Relaxed surfaces of Na5B2H8C12In (P21/m)

Miller indices refer to the conventional cell with roughly a = 7.4 Å, b = 4.3 Å, c = 19.9 Å, beta = 92.6°. A slab's termination, or an adsorbate's site, needn't be the most stable one. Unless it was free, the lattice is the bulk crystal's, which may come from another functional.

A (001) slab (8 B, 48 C, 32 H, 4 In and 20 Na atoms), relaxed in r2SCAN+rVV10 with the first 18 atoms held:
112
Lattice="4.2988 0 0 0 7.425 0 0 0 52.6613" pbc="T T F"
Na 3.224 3.09 22.879
Na 1.075 6.813 22.902
C 2.51 1.858 25.146
C 3.939 1.858 25.146
C 0.36 3.095 25.122
C 1.79 3.095 25.122
C 2.51 4.335 25.12
C 3.938 4.335 25.12
C 0.359 5.575 25.139
C 1.79 5.575 25.139
C 0.359 0.624 25.164
C 1.791 0.624 25.164
C 2.51 6.813 25.166
C 3.938 6.813 25.166
Na 1.075 4.309 27.495
Na 3.224 0.199 28.586
In 3.224 4.142 29.752
In 1.075 2.195 29.983
Na 1.075 5.817 7.522
Na 3.224 1.239 9.104
In 3.224 5.454 9.72
In 1.075 3.496 9.937
Na 1.075 6.793 11.798
Na 3.224 3.103 12.169
C 0.36 0.606 14.481
C 1.789 0.606 14.481
C 2.508 1.844 14.51
C 3.94 1.844 14.51
C 0.36 3.082 14.528
C 1.789 3.082 14.528
C 2.509 4.321 14.524
C 3.939 4.321 14.524
C 0.36 5.558 14.494
C 1.79 5.558 14.494
C 2.508 6.794 14.478
C 3.94 6.794 14.478
Na 3.224 0.608 16.742
Na 1.075 4.33 16.766
H 1.075 0.524 17.82
H 2.233 2.516 17.841
H 4.216 2.516 17.841
H 3.224 4.234 17.845
H 0.082 6.231 17.832
H 2.067 6.231 17.832
B 1.075 6.807 18.246
B 3.224 3.088 18.262
H 3.224 3.086 19.483
H 1.075 6.814 19.467
Na 1.075 1.852 19.816
Na 3.224 5.568 19.821
H 3.224 0.606 20.17
H 1.075 4.338 20.161
B 3.224 0.614 21.39
B 1.075 4.334 21.382
H 2.232 1.189 21.804
H 4.217 1.189 21.804
H 1.075 3.187 21.797
H 0.083 4.905 21.803
H 2.067 4.905 21.803
H 3.224 6.897 21.817
Na 1.075 6.137 31.19
Na 3.224 2.107 32.269
C 2.508 0.89 34.623
C 3.94 0.89 34.623
C 0.36 2.13 34.639
C 1.789 2.13 34.639
C 2.509 3.37 34.635
C 3.939 3.37 34.635
C 0.36 4.607 34.609
C 1.789 4.607 34.609
C 2.508 5.841 34.594
C 3.94 5.841 34.594
C 0.361 7.077 34.596
C 1.789 7.077 34.596
Na 1.075 3.373 36.875
Na 3.224 7.071 36.855
H 1.075 6.986 37.946
H 2.232 1.556 37.953
H 4.216 1.556 37.953
H 3.224 3.273 37.957
H 0.082 5.269 37.952
H 2.067 5.269 37.952
B 3.224 2.127 38.374
B 1.075 5.843 38.369
H 3.224 2.125 39.595
H 1.075 5.845 39.59
Na 1.075 0.89 39.927
Na 3.224 4.604 39.93
H 1.075 3.365 40.276
H 3.224 7.073 40.278
B 1.075 3.365 41.497
B 3.224 7.076 41.499
H 2.232 0.225 41.915
H 4.216 0.225 41.915
H 1.075 2.22 41.916
H 0.083 3.938 41.915
H 2.067 3.938 41.915
H 3.224 5.932 41.921
Na 3.224 2.128 43.01
Na 1.075 5.841 43.011
C 2.508 0.889 45.268
C 3.94 0.889 45.268
C 0.359 2.127 45.267
C 1.791 2.127 45.267
C 2.508 3.364 45.268
C 3.941 3.364 45.268
C 0.358 4.601 45.269
C 1.791 4.601 45.269
C 2.508 5.839 45.268
C 3.94 5.839 45.268
C 0.358 7.077 45.268
C 1.791 7.077 45.268

A (11-1) slab (12 B, 72 C, 48 H, 6 In and 30 Na atoms), relaxed in r2SCAN+rVV10 with the first 81 atoms held:
168
Lattice="8.5796 0 0 -3.0954 20.3345 0 0 0 28.7097" pbc="T T F"
C 4.648 5.328 11.886
C 6.081 5.346 11.881
C 0.36 5.371 11.879
C 1.789 5.353 11.877
H 0.121 18.297 11.887
H 4.413 18.296 11.888
Na -2.028 17.198 11.961
Na 2.272 17.222 11.963
Na 3.212 3.113 12.23
Na 7.512 3.137 12.232
H 1.071 2.039 12.306
H 5.363 2.037 12.307
C -0.597 14.989 12.312
C 0.836 15.007 12.307
C 3.696 14.982 12.316
C 5.124 14.964 12.315
In 1.361 10.351 12.516
H 0.115 20.098 12.759
H 4.418 20.09 12.768
B 0.118 18.892 12.951
B 4.413 18.884 12.956
C 2.498 5.523 13.109
C 3.933 5.521 13.107
C -0.357 5.564 13.103
C 6.793 5.567 13.105
C -1.314 15.182 13.535
C 1.549 15.199 13.537
C 2.98 15.175 13.537
C 5.833 15.155 13.542
Na 7.137 9.105 13.583
H -0.873 18.565 13.582
H 1.11 18.571 13.583
H 3.419 18.564 13.584
H 5.402 18.553 13.587
Na 1.066 0.288 13.934
Na 5.359 0.293 13.935
Na 0.139 12.857 13.918
Na 3.191 8.058 13.95
H 2.22 2.344 14.285
H -0.088 2.352 14.284
H 4.203 2.35 14.286
H 6.508 2.363 14.281
C 0.351 5.741 14.331
C 1.782 5.716 14.331
C 4.644 5.734 14.333
C 6.077 5.76 14.326
Na 4.773 11.811 14.285
C 5.117 15.348 14.763
C -0.602 15.395 14.761
C 0.832 15.393 14.759
C 3.687 15.351 14.766
B 3.212 2.024 14.917
B 7.496 2.031 14.912
H 3.215 0.818 15.109
H 7.492 0.825 15.1
In 1.969 10.565 15.352
C -0.365 5.934 15.552
C 2.494 5.909 15.561
C 3.927 5.927 15.556
C 6.786 5.952 15.553
Na 0.118 17.803 15.638
Na 4.398 17.778 15.636
H -2.033 18.878 15.561
H 2.259 18.876 15.562
Na 1.058 3.694 15.905
Na 5.358 3.718 15.907
H 3.209 2.618 15.982
H 7.497 2.62 15.98
C 2.97 15.545 15.989
C -1.318 15.588 15.982
C 1.542 15.563 15.991
C 5.828 15.569 15.987
In -0.792 10.932 16.19
H 1.056 0.344 16.433
H 5.36 0.337 16.442
B -2.036 19.473 16.626
B 2.259 19.465 16.63
C 0.344 6.104 16.783
C 1.779 6.102 16.782
C 4.639 6.148 16.78
C 6.069 6.145 16.777
C -0.522 14.303 7.475
C 0.759 14.304 7.47
C 3.77 14.331 7.466
C 5.053 14.329 7.473
Na 0.114 16.722 8.034
Na 4.413 16.743 8.032
H -2.021 17.747 8.071
H 2.262 17.742 8.07
C 1.562 14.409 8.645
C 2.969 14.425 8.643
C 5.853 14.407 8.65
C -1.324 14.394 8.651
H -2.014 19.489 9.036
H 2.253 19.49 9.027
B -2.02 18.277 9.176
B 2.262 18.278 9.172
H -1.034 17.912 9.804
H 1.28 17.912 9.805
H 3.256 17.929 9.797
H 5.569 17.922 9.802
Na 2.564 12.058 9.932
C -0.592 14.552 9.875
C 0.831 14.568 9.873
C 3.701 14.587 9.872
C 5.123 14.571 9.873
Na 0.119 20.093 10.269
Na 4.41 20.099 10.272
H 0.087 1.714 10.608
H 2.048 1.71 10.603
H 4.378 1.701 10.612
H 6.338 1.711 10.604
C 2.581 5.146 10.726
C 3.858 5.131 10.73
C -0.431 5.175 10.724
C 6.871 5.159 10.726
Na -1.551 11.307 10.917
C -1.319 14.744 11.099
C 5.846 14.748 11.099
C 1.558 14.777 11.095
C 2.974 14.777 11.097
B 1.068 1.404 11.253
B 5.362 1.399 11.257
H 1.067 0.204 11.508
H 5.369 0.198 11.513
In 4.145 10.092 11.89
C 3.743 15.615 17.196
C 5.066 15.609 17.194
C -0.551 15.681 17.183
C 0.77 15.663 17.194
H 1.276 19.144 17.27
H 3.237 19.134 17.275
H 5.565 19.144 17.269
H -1.055 19.153 17.27
Na 3.205 0.827 17.598
Na 7.499 0.808 17.584
Na 0.906 8.58 17.575
Na 4.614 10.451 17.552
C -0.373 6.278 18.013
C 2.497 6.335 18
C 6.782 6.307 18.007
C 3.922 6.363 17.996
H 0.079 2.978 18.101
H 2.058 3.025 18.087
H 4.36 3.03 18.087
H 6.339 2.974 18.102
In 1.499 11.636 18.161
Na -1.889 13.938 18.33
B 1.082 2.658 18.729
B 5.334 2.658 18.729
H 1.107 1.448 18.899
H 5.302 1.448 18.897
Na 2.254 14.673 18.916
C 0.356 6.49 19.232
C 6.057 6.526 19.22
C 1.778 6.565 19.22
C 4.64 6.603 19.209
In -1.105 10.795 19.15
H 1.079 3.218 19.822
H 5.339 3.215 19.823
Na 7.491 4.281 19.785
Na 3.223 4.429 19.83
C -0.422 6.745 20.414
C 6.837 6.751 20.407
C 2.541 6.985 20.37
C 3.873 7.004 20.363
Na 5.554 8.758 21.019
Na 0.909 8.738 21.114

A (11-1) slab (20 B, 120 C, 80 H, 10 In and 50 Na atoms), relaxed in r2SCAN+rVV10 with the first 81 atoms held:
280
Lattice="8.5796 0 0 -3.0954 20.3345 0 0 0 36.059" pbc="T T F"
C -0.365 5.934 15.552
C 2.494 5.909 15.561
C 3.927 5.927 15.556
C 6.786 5.952 15.553
Na 0.118 17.803 15.638
Na 4.398 17.778 15.636
H -2.033 18.878 15.561
H 2.259 18.876 15.562
Na 1.058 3.694 15.905
Na 5.358 3.718 15.907
H 3.209 2.618 15.982
H 7.497 2.62 15.98
C 2.97 15.545 15.989
C -1.318 15.588 15.982
C 1.542 15.563 15.991
C 5.828 15.569 15.987
In -0.792 10.932 16.19
H 1.056 0.344 16.433
H 5.36 0.337 16.442
B -2.036 19.473 16.626
B 2.259 19.465 16.63
C 0.344 6.104 16.783
C 1.779 6.102 16.782
C 4.639 6.148 16.78
C 6.069 6.145 16.777
C 3.679 15.736 17.216
C -0.605 15.78 17.211
C 0.826 15.756 17.212
C 5.112 15.763 17.21
Na 4.983 9.686 17.258
H 1.265 19.145 17.259
H 3.248 19.134 17.262
H 5.553 19.146 17.257
H -1.044 19.152 17.258
Na 3.205 0.874 17.609
Na 7.492 0.868 17.608
Na 1.037 8.639 17.625
Na -2.015 13.438 17.592
H 0.066 2.925 17.959
H 2.049 2.931 17.961
H 4.354 2.944 17.955
H 6.337 2.933 17.959
C -0.372 6.297 18.006
C 2.49 6.314 18.008
C 3.923 6.341 18.001
C 6.776 6.322 18.005
Na 2.619 12.391 17.959
C 1.533 15.932 18.44
C 2.963 15.929 18.437
C -1.322 15.974 18.434
C 5.823 15.976 18.436
B 1.058 2.604 18.592
B 5.343 2.612 18.587
H 1.061 1.399 18.784
H 5.338 1.406 18.775
In -0.185 11.146 19.027
C 0.34 6.49 19.236
C 1.774 6.508 19.231
C 4.632 6.533 19.228
C 6.06 6.515 19.227
H 0.105 19.457 19.237
H 4.393 19.459 19.236
Na -2.036 18.384 19.312
Na 2.244 18.359 19.311
Na 3.204 4.299 19.581
Na 7.484 4.275 19.58
H 1.055 3.199 19.656
H 5.343 3.201 19.655
C -0.612 16.144 19.665
C 0.816 16.126 19.664
C 3.675 16.15 19.661
C 5.108 16.169 19.656
In 5.633 11.513 19.865
H 3.206 0.918 20.117
H 7.482 0.925 20.108
B 0.106 20.046 20.305
B 4.39 20.054 20.3
C -0.375 6.683 20.456
C 2.485 6.729 20.455
C 3.915 6.726 20.452
C 6.77 6.684 20.458
C -0.533 12.683 7.94
C 0.77 12.668 7.947
C 5.049 12.67 7.946
C 3.744 12.658 7.952
Na 0.123 15.271 8.036
Na 4.421 15.253 8.042
H 2.276 16.303 7.966
H -2.003 16.378 7.981
H 2.347 18.265 8.341
H -1.992 18.318 8.461
Na 2.26 10.691 8.794
B 2.294 17.159 8.847
B -2.004 17.181 8.91
C -1.322 13.198 9.008
C 1.549 13.24 9.003
C 2.966 13.233 9.005
C 5.837 13.188 9.011
H 4.425 0.641 9.085
H 6.377 0.652 9.149
H 0.28 0.614 9.493
H 1.284 17.04 9.534
Na 3.415 2.699 9.591
H -1.022 16.979 9.615
H 3.265 16.956 9.57
H 5.574 16.992 9.593
Na 0.102 19.132 9.736
Na 4.403 19.073 9.651
B 5.378 0.589 9.856
Na 7.546 2.497 10.003
H 2.148 0.772 10.125
C -0.599 13.724 10.131
C 3.69 13.733 10.132
C 5.113 13.706 10.14
C 0.825 13.752 10.123
B 1.012 0.492 10.47
Na 6.634 10.833 10.483
H 2.266 19.862 10.471
H 5.346 1.512 10.656
C 2.545 4.606 10.84
C 3.882 4.658 10.833
C -0.436 4.711 10.855
C 6.848 4.728 10.853
H -2.116 19.663 10.864
Na 2.97 7.199 10.969
C -1.322 14.215 11.266
C 2.969 14.234 11.261
C 5.834 14.199 11.272
C 1.547 14.251 11.254
H 0.665 1.252 11.362
Na 2.257 16.917 11.775
Na -2.05 16.957 11.824
H 0.141 18.004 11.783
H 4.351 18.005 11.777
In 1.022 9.886 11.909
C 1.782 5.029 11.973
C 0.361 5.072 11.968
C 4.636 5.094 11.962
C 6.056 5.123 11.958
In 3.812 10.033 12.305
C 3.689 14.647 12.413
C 5.111 14.635 12.417
C -0.602 14.684 12.401
C 0.826 14.696 12.397
H 0.224 19.881 12.485
H 4.203 19.85 12.538
B 0.148 18.703 12.799
B 4.324 18.668 12.816
C -0.363 5.439 13.137
C 3.923 5.419 13.147
C 6.785 5.464 13.132
C 2.494 5.392 13.152
H -0.884 18.487 13.418
H 5.369 18.476 13.422
H 3.385 18.281 13.495
H 1.105 18.372 13.482
Na 1.051 0.403 13.559
Na 6.95 8.973 13.634
C -1.324 15.035 13.588
C 1.548 15.04 13.588
C 2.966 15.013 13.592
C 5.835 15.005 13.595
Na 0.194 12.47 13.652
Na 5.333 0.338 13.826
H 2.221 2.334 14.265
H 4.186 2.345 14.257
H -0.109 2.358 14.252
H 6.504 2.356 14.26
C 0.353 5.711 14.344
C 4.641 5.726 14.345
C 6.069 5.749 14.339
C 1.778 5.692 14.351
Na 4.951 12.023 14.46
In 2.03 10.216 14.798
C -0.6 15.342 14.778
C 0.825 15.336 14.78
C 3.688 15.296 14.785
C 5.111 15.297 14.785
B 3.208 2.013 14.902
B 7.491 2.026 14.894
H 3.211 0.803 15.113
H 7.496 0.814 15.096
Na 2.571 10.581 20.874
C -1.332 16.294 20.886
C 1.529 16.292 20.885
C 2.957 16.333 20.88
C 5.822 16.323 20.881
H -0.88 19.715 20.944
H 1.085 19.706 20.948
H 3.407 19.719 20.943
H 5.374 19.726 20.945
Na 3.908 13.943 21.18
Na 1.065 1.379 21.376
Na 5.33 1.373 21.38
Na -1.312 9.348 21.466
H -0.099 3.541 21.706
H 6.495 3.536 21.707
H 2.204 3.573 21.703
H 4.19 3.563 21.706
C 6.051 6.846 21.675
C 0.343 6.865 21.675
C 1.765 6.884 21.673
C 4.629 6.865 21.673
Na -0.387 13.127 21.672
C -0.616 16.405 22.122
C 0.814 16.416 22.12
C 3.674 16.488 22.116
C 5.107 16.471 22.117
B 3.194 3.223 22.325
B 7.489 3.196 22.329
H 3.189 2.016 22.486
H 7.492 1.99 22.498
In 5.257 11.756 22.716
C -0.38 7.046 22.901
C 2.485 7.04 22.901
C 3.908 7.021 22.901
C 6.774 7.028 22.905
H -2.004 20.033 23.182
H 2.208 20.04 23.176
C 2.956 16.568 23.347
H 3.195 3.785 23.414
H 7.488 3.764 23.415
Na 5.349 4.749 23.43
Na 1.043 4.771 23.43
C -1.328 16.483 23.358
C 1.525 16.519 23.352
C 5.821 16.532 23.352
Na 4.396 18.87 23.617
In 2.413 12.431 23.77
Na 0.095 18.788 23.817
H 1.068 1.579 23.871
H 5.325 1.586 23.868
C 0.338 7.245 24.117
C 1.763 7.212 24.123
C 4.628 7.174 24.125
C 6.055 7.213 24.119
B 1.06 0.396 24.192
B 5.332 0.402 24.186
Na 3.458 9.603 24.369
C -0.565 16.427 24.57
C 0.77 16.451 24.564
C 3.721 16.582 24.554
C 5.049 16.556 24.557
H 0.067 0.143 24.847
H 6.325 0.147 24.842
H 2.016 0.146 24.903
H 4.375 0.15 24.895
Na 3.195 2.097 25.082
Na 7.485 2.101 25.106
Na -0.552 11.461 25.119
C 6.773 7.45 25.336
C -0.381 7.466 25.337
C 3.908 7.332 25.36
C 2.477 7.358 25.361
H 2.03 4.132 25.592
H 4.357 4.123 25.596
H 0.056 4.178 25.575
H 6.331 4.167 25.58
In 4.892 12.228 25.578
Na -2.116 15.106 25.984
Na 2.333 15.112 25.991
B 1.029 3.807 26.22
B 5.357 3.799 26.226
H 1.004 2.598 26.387
H 5.382 2.59 26.397
C 6.053 7.687 26.547
C 1.758 7.616 26.575
C 4.631 7.597 26.568
C 0.332 7.701 26.556
In 2.285 11.889 26.707
H 1.03 4.368 27.309
H 5.356 4.364 27.313
Na 3.19 5.435 27.274
Na 7.482 5.595 27.28
C 3.863 7.869 27.744
C -0.438 8.086 27.705
C 6.809 8.098 27.691
C 2.534 7.872 27.753
Na 5.123 9.985 28.062
Na 1.15 9.668 28.746

A (111) slab (12 B, 72 C, 48 H, 6 In and 30 Na atoms), relaxed in r2SCAN+rVV10 with the first 66 atoms held:
168
Lattice="8.5796 0 0 1.2125 20.533 0 0 0 25.7403" pbc="T T F"
C 3.943 5.849 10.942
C 6.802 5.823 10.942
C 8.235 5.842 10.943
C 2.514 5.866 10.95
Na 3.22 0.384 11.049
Na 7.513 0.389 11.052
C 9.432 15.44 11.151
C 3.711 15.464 11.158
C 5.144 15.483 11.16
C 8.003 15.456 11.159
Na 2.28 17.652 11.621
Na 6.58 17.674 11.631
Na 9.081 11.791 11.862
Na 4.447 12.899 11.894
H 4.429 18.706 11.945
H 8.721 18.704 11.945
H 2.065 2.186 12.115
H 4.374 2.179 12.113
H 6.357 2.184 12.116
H 8.662 2.197 12.116
C 0.367 5.61 12.165
C 1.797 5.608 12.162
C 4.652 5.567 12.153
C 6.087 5.566 12.15
H 1.066 0.468 12.331
H 5.369 0.458 12.337
In 6.277 10.245 12.413
C 1.561 15.18 12.366
C 2.994 15.207 12.369
C 5.856 15.223 12.377
C 7.287 15.199 12.369
B 1.071 1.662 12.587
B 5.366 1.653 12.589
B 4.426 18.88 13.152
B 8.721 18.871 13.153
In 3.515 10.288 13.327
C 2.505 5.334 13.372
C 3.936 5.31 13.363
C 6.798 5.326 13.371
C 8.231 5.353 13.375
H 4.423 20.075 13.403
H 8.726 20.065 13.409
C 7.995 14.925 13.579
C 9.425 14.923 13.575
C 3.706 14.967 13.59
C 5.14 14.966 13.588
H 1.13 18.336 13.624
H 3.435 18.349 13.624
H 7.727 18.347 13.625
H 5.418 18.354 13.627
H 1.071 1.829 13.795
H 5.363 1.827 13.796
Na 5.345 7.634 13.846
Na 0.711 8.742 13.878
Na 3.212 2.859 14.109
Na 7.512 2.881 14.119
C 0.36 5.093 14.589
C 1.789 5.077 14.581
C 4.648 5.05 14.581
C 6.081 5.069 14.582
Na 2.279 20.144 14.688
Na 6.572 20.149 14.691
C 1.557 14.691 14.797
C 2.99 14.71 14.799
C 5.85 14.684 14.798
C 7.278 14.667 14.791
C 1.629 16.342 7.589
C 2.943 16.33 7.582
C 5.917 16.436 7.61
C 7.236 16.465 7.618
Na 5.363 1.328 7.727
Na 7.576 8.803 7.67
Na 4.33 18.365 7.681
Na 8.833 18.386 7.689
Na 2.406 13.772 7.773
Na 6.875 13.844 7.777
H 2.299 19.616 8.226
H 6.561 19.637 8.166
H 8.524 2.763 8.326
H 2.247 2.861 8.317
H 6.588 3.026 8.368
H 4.187 3.056 8.38
H 3.32 1.232 8.616
H 7.394 1.179 8.646
C 8.166 6.608 8.649
C 6.868 6.61 8.651
C 2.592 6.762 8.722
C 3.875 6.765 8.716
In 9.099 11.456 8.691
C 3.725 15.969 8.735
C 5.143 16.006 8.742
C 9.426 15.99 8.742
B 3.243 2.434 8.843
B 7.508 2.382 8.849
C 8.01 16.04 8.754
B 6.566 19.617 9.401
B 2.295 19.578 9.452
Na 3.655 9.323 9.716
In 6.543 11.279 9.747
H 5.345 0.225 9.837
C 0.375 6.217 9.768
C 4.672 6.25 9.778
C 6.083 6.201 9.764
C 1.786 6.266 9.783
H 1.292 18.994 9.846
H 5.575 19.019 9.784
H 7.572 19.04 9.778
H 1.097 0.19 9.868
C 1.57 15.686 9.936
C 2.996 15.684 9.935
C 5.863 15.731 9.946
H 3.279 18.965 9.851
Na 1.076 3.608 10.032
C 7.288 15.736 9.951
H 3.226 2.598 10.064
H 7.519 2.571 10.067
Na 5.38 3.617 10.229
Na 4.412 16.916 15.512
Na 8.716 16.925 15.709
H 6.566 17.935 15.677
H 2.273 17.962 15.674
C 2.504 4.797 15.79
C 3.929 4.802 15.794
C 6.796 4.849 15.806
C 8.222 4.846 15.804
H 8.5 1.539 15.895
H 6.513 1.568 15.889
H 4.447 20.308 15.903
H 8.695 20.343 15.873
H 2.22 1.493 15.962
H 4.217 1.514 15.956
In 3.249 9.254 15.993
Na 6.137 11.21 16.024
C 3.709 14.332 15.976
C 5.12 14.283 15.963
C 8.006 14.267 15.957
C 9.418 14.316 15.972
B 3.226 0.916 16.339
B 7.497 0.955 16.289
B 6.549 18.099 16.898
B 2.284 18.151 16.891
C 0.366 4.543 16.998
C 1.782 4.493 16.986
C 4.649 4.527 16.999
C 6.067 4.564 17.005
In 0.693 9.077 17.049
C 5.918 13.768 17.025
C 7.2 13.771 17.019
C 1.626 13.925 17.091
C 2.924 13.923 17.089
H 6.472 19.301 17.124
H 2.398 19.354 17.094
H 3.205 17.507 17.372
H 5.605 17.477 17.361
H 7.545 17.672 17.424
H 1.269 17.77 17.414
H 7.493 0.917 17.514
H 3.231 0.896 17.574
Na 2.917 6.689 17.963
Na 7.386 6.761 17.968
Na 4.429 19.205 18.013
Na 0.959 2.147 18.051
Na 5.462 2.168 18.059
C 2.556 4.068 18.122
C 3.875 4.097 18.13
Na 2.216 11.73 18.071
C 6.849 4.203 18.158
C 8.163 4.191 18.151

A (10-1) slab (16 B, 96 C, 64 H, 8 In and 40 Na atoms), relaxed in r2SCAN+rVV10 with the first 80 atoms held:
224
Lattice="8.5977 0 0 0 21.0611 0 0 0 29.0143" pbc="T T F"
H 2.232 1.129 12.211
H 4.216 1.129 12.211
H 6.531 1.129 12.211
H 8.515 1.129 12.211
H 3.224 20.454 12.258
H 7.523 20.454 12.258
B 3.224 0.556 12.629
B 7.523 0.556 12.629
C 2.509 4.511 12.575
C 3.939 4.511 12.575
C 6.808 4.511 12.575
C 8.238 4.511 12.575
C 0.359 14.316 12.929
C 1.79 14.316 12.929
C 4.658 14.316 12.929
C 6.089 14.316 12.929
B 1.075 18.271 12.876
B 5.374 18.271 12.876
H 1.075 19.434 13.247
H 5.374 19.434 13.247
H 0.083 17.698 13.294
H 2.067 17.698 13.294
H 4.382 17.698 13.294
H 6.365 17.698 13.294
H 3.224 0.607 13.847
H 7.523 0.607 13.847
C 0.361 4.12 13.752
C 1.789 4.12 13.752
C 4.66 4.12 13.752
C 6.087 4.12 13.752
Na 3.224 10.412 13.847
Na 7.523 10.412 13.847
C 2.51 13.917 14.102
C 3.938 13.917 14.102
C 6.809 13.917 14.102
C 8.237 13.917 14.102
Na 1.075 1.608 14.265
Na 5.374 1.608 14.265
Na 3.224 6.377 14.491
Na 7.523 6.377 14.491
Na 3.224 19.382 14.523
Na 7.523 19.382 14.523
Na 1.075 16.076 14.784
Na 5.374 16.076 14.784
C 2.509 3.749 14.935
C 3.939 3.749 14.935
C 6.808 3.749 14.935
C 8.238 3.749 14.935
H 3.224 17.085 15.19
H 7.523 17.085 15.19
In 1.075 8.479 15.33
In 5.374 8.479 15.33
C 0.359 13.548 15.282
C 1.791 13.548 15.282
C 4.658 13.548 15.282
C 6.089 13.548 15.282
H 0.082 0.013 15.754
H 2.067 0.013 15.754
H 4.381 0.013 15.754
H 6.366 0.013 15.754
H 1.075 19.34 15.816
H 5.374 19.34 15.816
C 0.36 3.4 16.122
C 1.789 3.4 16.122
C 4.659 3.4 16.122
C 6.088 3.4 16.122
B 1.075 20.506 16.178
B 5.374 20.506 16.178
B 3.224 17.148 16.408
B 7.523 17.148 16.408
C 2.51 13.193 16.464
C 3.939 13.193 16.464
C 6.808 13.193 16.464
C 8.237 13.193 16.464
H 2.232 16.579 16.831
H 4.217 16.579 16.831
H 6.531 16.579 16.831
H 8.515 16.579 16.831
H 3.224 18.314 16.77
H 7.523 18.314 16.77
Na 7.523 8.598 6.772
Na 1.075 17.856 7.645
Na 5.373 17.856 7.645
H 3.224 19.052 7.868
H 7.523 19.057 7.868
C 0.415 15.498 8.174
C 1.734 15.502 8.175
C 4.714 15.502 8.175
C 6.033 15.498 8.174
Na 1.08 12.878 8.33
Na 5.368 12.878 8.33
In 1.15 9.715 8.405
In 5.298 9.715 8.405
H 1.046 3.197 8.726
H 5.403 3.197 8.726
H 2.067 1.501 9.026
H 4.381 1.501 9.026
H 0.087 1.475 9.068
H 6.362 1.475 9.068
B 3.224 19.179 9.09
B 7.523 19.168 9.091
B 1.075 2.133 9.329
B 5.373 2.133 9.329
C 2.513 15.194 9.333
C 3.935 15.194 9.333
C 6.812 15.189 9.332
C 8.234 15.189 9.332
C 2.522 8.218 9.379
C 3.927 8.218 9.379
C 6.815 8.219 9.362
C 8.231 8.219 9.362
H 7.523 20.346 9.39
H 3.224 20.362 9.372
H 2.229 18.64 9.559
H 4.219 18.64 9.559
H 6.528 18.623 9.554
H 8.518 18.623 9.554
Na 3.224 3.297 10.011
C 0.351 7.135 9.97
C 1.801 7.135 9.976
C 4.647 7.135 9.976
C 6.097 7.135 9.97
Na 7.523 3.224 10.109
H 1.098 2.364 10.538
H 5.35 2.364 10.538
In 7.523 10.448 10.498
In 3.224 10.539 10.529
C 0.358 14.921 10.542
C 1.792 14.923 10.542
C 4.656 14.923 10.542
C 6.091 14.921 10.542
Na 1.085 20.879 10.568
Na 5.363 20.879 10.568
C 2.504 6.13 10.706
C 3.945 6.13 10.706
C 6.801 6.132 10.703
C 8.244 6.132 10.703
Na 3.224 17.295 11.148
Na 7.523 17.293 11.15
C 0.358 5.241 11.568
C 1.791 5.238 11.568
C 4.657 5.238 11.568
C 6.09 5.241 11.568
C 2.509 14.639 11.746
C 3.939 14.639 11.746
C 6.808 14.638 11.746
C 8.238 14.638 11.746
H 1.075 18.242 11.655
H 5.374 18.242 11.655
Na 1.09 8.569 12.001
Na 5.358 8.569 12.001
In 3.224 7.773 17.196
In 7.523 7.771 17.198
C 2.51 3.036 17.302
C 3.938 3.036 17.302
C 6.808 3.043 17.3
C 8.238 3.043 17.3
H 1.074 20.555 17.401
H 5.374 20.555 17.401
C 0.359 12.779 17.622
C 1.79 12.779 17.622
C 4.658 12.779 17.622
C 6.089 12.779 17.622
Na 3.224 0.344 17.934
Na 7.523 0.339 17.925
Na 1.076 5.538 18.011
Na 5.372 5.538 18.011
Na 1.086 18.195 18.114
Na 5.362 18.195 18.114
C 0.36 2.662 18.481
C 1.796 2.654 18.488
C 4.652 2.654 18.488
C 6.088 2.662 18.481
Na 3.224 14.91 18.547
Na 7.523 14.915 18.536
Na 1.073 9.484 18.577
Na 5.375 9.484 18.577
C 2.506 12.243 18.739
C 3.943 12.243 18.739
C 6.805 12.243 18.739
C 8.241 12.243 18.739
H 1.081 15.946 18.891
H 5.368 15.946 18.891
H 3.224 18.04 19.34
H 7.523 18.015 19.325
H 2.228 19.782 19.353
H 4.221 19.782 19.353
H 6.528 19.758 19.366
H 8.518 19.758 19.366
C 6.81 2.218 19.629
C 8.236 2.218 19.629
C 2.503 2.22 19.659
C 3.946 2.22 19.659
B 3.224 19.197 19.742
B 7.523 19.163 19.742
C 0.363 11.561 19.775
C 1.787 11.561 19.774
C 4.662 11.561 19.774
C 6.086 11.561 19.775
B 1.077 15.92 20.12
B 5.371 15.92 20.12
C 2.565 10.649 20.54
C 3.883 10.649 20.54
C 6.864 10.649 20.541
C 8.182 10.649 20.541
H 0.106 15.303 20.517
H 2.058 15.328 20.527
H 4.391 15.328 20.527
H 6.342 15.303 20.517
H 1.062 17.074 20.534
H 5.386 17.074 20.534
C 0.385 1.663 20.697
C 1.723 1.685 20.74
C 4.726 1.685 20.74
C 6.063 1.663 20.697
Na 3.224 8.278 20.831
Na 7.523 8.276 20.839
H 3.224 19.229 20.964
H 7.523 19.159 20.968
Na 0.918 20.515 21.55
Na 5.53 20.515 21.55
Na 3.224 17.039 21.609
Na 7.523 16.951 21.626
Na 3.224 1.962 22.621
